Relaxed structures from a DFT study of CH3C(CH3)O adsorbed on Ni(111)

They can include metastable forms and reference structures, such as a clean host or a free molecule. Learned potentials proposed many of the starting structures, and made any amorphous part.

A slab (C3H6Ni64O, net moment 39.1 μB), relaxed in rev-vdW-DF2 with the first 32 atoms held:
74
Lattice="9.8909 0 0 -4.9455 8.5658 0 0 0 25" pbc="T T F"
Ni 0 0 6
Ni 2.473 0 6
Ni 4.946 0 6
Ni 7.418 0 6
Ni -1.236 2.141 6
Ni 1.236 2.141 6
Ni 3.709 2.141 6
Ni 6.182 2.141 6
Ni -2.473 4.283 6
Ni 0 4.283 6
Ni 2.473 4.283 6
Ni 4.946 4.283 6
Ni -3.709 6.424 6
Ni -1.236 6.424 6
Ni 1.236 6.424 6
Ni 3.709 6.424 6
Ni 0 1.428 8.019
Ni 2.473 1.428 8.019
Ni 4.946 1.428 8.019
Ni 7.418 1.428 8.019
Ni -1.236 3.569 8.019
Ni 1.236 3.569 8.019
Ni 3.709 3.569 8.019
Ni 6.182 3.569 8.019
Ni -2.473 5.71 8.019
Ni 0 5.71 8.019
Ni 2.473 5.71 8.019
Ni 4.946 5.71 8.019
Ni -3.709 7.852 8.019
Ni -1.236 7.852 8.019
Ni 1.236 7.852 8.019
Ni 3.709 7.852 8.019
Ni 1.248 0.707 10.04
Ni 3.707 0.702 10.047
Ni 8.655 0.715 10.022
Ni 2.474 2.849 10.023
Ni 4.949 2.848 10.025
Ni -0.001 2.854 10.022
Ni 7.42 2.854 10.025
Ni 1.238 4.992 10.023
Ni 3.715 4.993 10.029
Ni 6.19 4.997 10.025
Ni -2.463 7.146 10.047
Ni 0 7.138 10.039
Ni 2.477 7.139 10.023
Ni 4.951 7.14 10.023
Ni 6.164 0.699 10.063
Ni -1.232 5.019 10.063
Ni 9.882 0.005 12.018
Ni -1.235 2.141 12.025
Ni 1.228 2.146 12.018
Ni 6.193 2.145 12.025
Ni 3.716 2.164 12.002
Ni 0.017 4.262 12.024
Ni 2.485 4.275 12.024
Ni 4.954 4.278 12.027
Ni 7.421 4.271 12.025
Ni 1.295 6.39 12.004
Ni 3.722 6.418 12.024
Ni 6.166 6.407 12.002
Ni 2.499 8.562 12.024
Ni -1.212 6.388 12.104
Ni 0.044 8.563 12.104
Ni 2.409 0.036 12.154
O -0.94 7.681 13.586
C -2.06 8.327 14.063
H 3.914 1.677 14.264
H -3.205 6.478 14.262
C 3.19 1.044 14.807
C -3.019 7.421 14.807
H 2.273 1.622 14.983
H -3.978 7.926 14.983
H 3.641 0.79 15.787
H -2.573 7.155 15.785

A slab (C3H6Ni64O, net moment 39.2 μB), relaxed in rev-vdW-DF2 with the first 32 atoms held:
74
Lattice="9.8909 0 0 -4.9455 8.5658 0 0 0 25" pbc="T T F"
Ni 0 0 6
Ni 2.473 0 6
Ni 4.946 0 6
Ni 7.418 0 6
Ni -1.236 2.141 6
Ni 1.236 2.141 6
Ni 3.709 2.141 6
Ni 6.182 2.141 6
Ni -2.473 4.283 6
Ni 0 4.283 6
Ni 2.473 4.283 6
Ni 4.946 4.283 6
Ni -3.709 6.424 6
Ni -1.236 6.424 6
Ni 1.236 6.424 6
Ni 3.709 6.424 6
Ni 0 1.428 8.019
Ni 2.473 1.428 8.019
Ni 4.946 1.428 8.019
Ni 7.418 1.428 8.019
Ni -1.236 3.569 8.019
Ni 1.236 3.569 8.019
Ni 3.709 3.569 8.019
Ni 6.182 3.569 8.019
Ni -2.473 5.71 8.019
Ni 0 5.71 8.019
Ni 2.473 5.71 8.019
Ni 4.946 5.71 8.019
Ni -3.709 7.852 8.019
Ni -1.236 7.852 8.019
Ni 1.236 7.852 8.019
Ni 3.709 7.852 8.019
Ni 1.245 0.701 10.047
Ni 3.705 0.707 10.039
Ni 6.189 0.715 10.023
Ni 0.002 2.849 10.024
Ni 2.478 2.849 10.022
Ni 4.952 2.854 10.023
Ni 7.422 2.853 10.026
Ni -1.236 4.996 10.025
Ni 1.238 4.993 10.03
Ni 3.715 4.992 10.023
Ni -2.475 7.146 10.047
Ni 0.001 7.139 10.023
Ni 2.476 7.139 10.023
Ni 4.953 7.138 10.039
Ni 8.679 0.699 10.062
Ni 6.187 5.019 10.062
Ni 4.959 0.003 12.018
Ni 3.721 2.145 12.019
Ni 6.185 2.14 12.026
Ni 8.647 2.143 12.023
Ni 1.233 2.163 12.002
Ni -0.001 4.278 12.026
Ni 2.469 4.273 12.024
Ni 4.936 4.263 12.023
Ni 7.422 4.27 12.024
Ni -1.213 6.405 12.004
Ni 1.23 6.417 12.024
Ni 3.658 6.391 12.002
Ni 2.452 8.562 12.023
Ni 6.168 6.389 12.105
Ni 4.909 8.561 12.102
Ni 2.541 0.032 12.152
O -4.021 7.67 13.591
C -2.9 8.324 14.057
H 1.016 1.677 14.247
H -1.748 6.481 14.27
C 1.737 1.044 14.797
C -1.941 7.425 14.81
H 2.652 1.622 14.978
H -0.985 7.934 14.989
H 1.276 0.793 15.772
H -2.39 7.162 15.787

A slab (C3H6Ni64O, net moment 39.5 μB), relaxed in rev-vdW-DF2 with the first 32 atoms held:
74
Lattice="9.8909 0 0 -4.9455 8.5658 0 0 0 25" pbc="T T F"
Ni 0 0 6
Ni 2.473 0 6
Ni 4.946 0 6
Ni 7.418 0 6
Ni -1.236 2.141 6
Ni 1.236 2.141 6
Ni 3.709 2.141 6
Ni 6.182 2.141 6
Ni -2.473 4.283 6
Ni 0 4.283 6
Ni 2.473 4.283 6
Ni 4.946 4.283 6
Ni -3.709 6.424 6
Ni -1.236 6.424 6
Ni 1.236 6.424 6
Ni 3.709 6.424 6
Ni 0 1.428 8.019
Ni 2.473 1.428 8.019
Ni 4.946 1.428 8.019
Ni 7.418 1.428 8.019
Ni -1.236 3.569 8.019
Ni 1.236 3.569 8.019
Ni 3.709 3.569 8.019
Ni 6.182 3.569 8.019
Ni -2.473 5.71 8.019
Ni 0 5.71 8.019
Ni 2.473 5.71 8.019
Ni 4.946 5.71 8.019
Ni -3.709 7.852 8.019
Ni -1.236 7.852 8.019
Ni 1.236 7.852 8.019
Ni 3.709 7.852 8.019
Ni 1.24 0.709 10.028
Ni 3.712 0.712 10.027
Ni 6.186 0.709 10.024
Ni 8.659 0.712 10.025
Ni 0.005 2.853 10.032
Ni 2.479 2.854 10.028
Ni 4.947 2.853 10.026
Ni 7.422 2.853 10.031
Ni -1.232 4.995 10.031
Ni 1.241 4.994 10.025
Ni 6.185 4.995 10.027
Ni -2.47 7.138 10.027
Ni 0.007 7.137 10.024
Ni 3.713 5.008 10.058
Ni 2.491 7.127 10.058
Ni 4.937 7.129 10.058
Ni 0.01 0.019 12.016
Ni 2.478 0 12.028
Ni 4.945 0 12.021
Ni 7.414 0.019 12.009
Ni -1.233 2.144 12.032
Ni 1.24 2.139 12.031
Ni 3.711 2.137 12.028
Ni 6.185 2.138 12.028
Ni -2.464 4.278 12.03
Ni -0.001 4.279 12.032
Ni 2.461 4.265 12.016
Ni 4.963 4.259 12.012
Ni -3.68 6.421 12.013
Ni -1.232 6.424 12.029
Ni 1.217 6.419 12.01
Ni 3.703 6.428 12.188
O 3.98 6.247 14.117
H 1.398 6.905 14.626
H 2.375 8.369 14.602
C 3.434 6.612 15.172
C 2.195 7.44 15.177
H 1.849 7.687 16.189
H 4.949 5.597 16.303
C 4.051 6.2 16.473
H 3.317 5.629 17.066
H 4.301 7.096 17.064

A slab (C3H6Ni64O, net moment 39.5 μB), relaxed in rev-vdW-DF2 with the first 32 atoms held:
74
Lattice="9.8909 0 0 -4.9455 8.5658 0 0 0 25" pbc="T T F"
Ni 0 0 6
Ni 2.473 0 6
Ni 4.946 0 6
Ni 7.418 0 6
Ni -1.236 2.141 6
Ni 1.236 2.141 6
Ni 3.709 2.141 6
Ni 6.182 2.141 6
Ni -2.473 4.283 6
Ni 0 4.283 6
Ni 2.473 4.283 6
Ni 4.946 4.283 6
Ni -3.709 6.424 6
Ni -1.236 6.424 6
Ni 1.236 6.424 6
Ni 3.709 6.424 6
Ni 0 1.428 8.019
Ni 2.473 1.428 8.019
Ni 4.946 1.428 8.019
Ni 7.418 1.428 8.019
Ni -1.236 3.569 8.019
Ni 1.236 3.569 8.019
Ni 3.709 3.569 8.019
Ni 6.182 3.569 8.019
Ni -2.473 5.71 8.019
Ni 0 5.71 8.019
Ni 2.473 5.71 8.019
Ni 4.946 5.71 8.019
Ni -3.709 7.852 8.019
Ni -1.236 7.852 8.019
Ni 1.236 7.852 8.019
Ni 3.709 7.852 8.019
Ni 1.242 0.713 10.028
Ni 8.656 0.713 10.027
Ni 0.003 2.853 10.029
Ni 2.476 2.85 10.027
Ni 4.95 2.852 10.027
Ni 7.422 2.85 10.027
Ni -1.23 4.996 10.027
Ni 1.238 4.995 10.025
Ni 3.712 4.994 10.03
Ni 6.186 4.994 10.031
Ni -2.469 7.136 10.026
Ni 2.477 7.136 10.024
Ni 4.95 7.137 10.03
Ni 3.724 0.705 10.057
Ni 6.171 0.703 10.059
Ni 0.002 7.153 10.058
Ni -1.231 2.141 12.03
Ni 1.236 2.142 12.028
Ni 3.702 2.164 12.012
Ni 6.196 2.157 12.016
Ni -2.469 4.28 12.03
Ni 0.002 4.278 12.029
Ni 2.475 4.282 12.028
Ni 4.949 4.286 12.03
Ni -1.245 6.405 12.014
Ni 1.252 6.404 12.009
Ni 3.718 6.419 12.025
Ni 6.181 6.419 12.03
Ni -4.944 8.564 12.03
Ni -2.495 8.559 12.013
Ni 2.499 8.561 12.013
Ni 0.013 8.556 12.189
O 4.722 0.199 14.12
H 0.962 6.384 14.545
H 2.197 7.635 14.654
C 1.299 7.24 15.165
C 0.239 8.287 15.17
H 1.564 6.893 16.171
H 3.89 0.994 16.313
C 4.65 0.222 16.476
H -0.724 7.948 17.046
H 5.476 0.625 17.085

A slab (C3H6Ni64O, net moment 39.2 μB), relaxed in rev-vdW-DF2 with the first 32 atoms held:
74
Lattice="9.8909 0 0 -4.9455 8.5658 0 0 0 25" pbc="T T F"
Ni 0 0 6
Ni 2.473 0 6
Ni 4.946 0 6
Ni 7.418 0 6
Ni -1.236 2.141 6
Ni 1.236 2.141 6
Ni 3.709 2.141 6
Ni 6.182 2.141 6
Ni -2.473 4.283 6
Ni 0 4.283 6
Ni 2.473 4.283 6
Ni 4.946 4.283 6
Ni -3.709 6.424 6
Ni -1.236 6.424 6
Ni 1.236 6.424 6
Ni 3.709 6.424 6
Ni 0 1.428 8.019
Ni 2.473 1.428 8.019
Ni 4.946 1.428 8.019
Ni 7.418 1.428 8.019
Ni -1.236 3.569 8.019
Ni 1.236 3.569 8.019
Ni 3.709 3.569 8.019
Ni 6.182 3.569 8.019
Ni -2.473 5.71 8.019
Ni 0 5.71 8.019
Ni 2.473 5.71 8.019
Ni 4.946 5.71 8.019
Ni -3.709 7.852 8.019
Ni -1.236 7.852 8.019
Ni 1.236 7.852 8.019
Ni 3.709 7.852 8.019
Ni 1.231 0.705 10.044
Ni 3.713 0.712 10.018
Ni 6.193 0.711 10.022
Ni 0.006 2.852 10.027
Ni 2.479 2.853 10.026
Ni 4.952 2.858 10.023
Ni 7.423 2.853 10.028
Ni -1.232 4.995 10.027
Ni 1.242 4.995 10.026
Ni 3.715 5.004 10.037
Ni 6.188 5.013 10.05
Ni -2.478 7.13 10.043
Ni 0.006 7.138 10.026
Ni 2.486 7.132 10.038
Ni 4.942 7.131 10.046
Ni 8.675 0.703 10.051
Ni 2.525 0.023 12.001
Ni 4.953 0 12.02
Ni 7.397 0.005 12.008
Ni -1.233 2.145 12.022
Ni 1.242 2.149 12.022
Ni 3.716 2.141 12.022
Ni 6.187 2.139 12.024
Ni -2.462 4.276 12.022
Ni 0.001 4.277 12.03
Ni 2.462 4.268 12.021
Ni 4.946 4.255 12.007
Ni -1.22 6.416 12.022
Ni 1.222 6.413 12.021
Ni 0.007 0.001 12.105
Ni -3.696 6.423 12.107
Ni 3.647 6.383 12.156
O 5.334 7.354 13.629
C 4.197 6.692 14.05
H 5.224 4.771 14.257
H 3.031 8.53 14.264
C 4.495 5.403 14.795
C 3.226 7.583 14.8
H 3.577 4.824 14.962
H 2.271 7.068 14.973
H 4.939 5.655 15.778
H 3.669 7.847 15.78
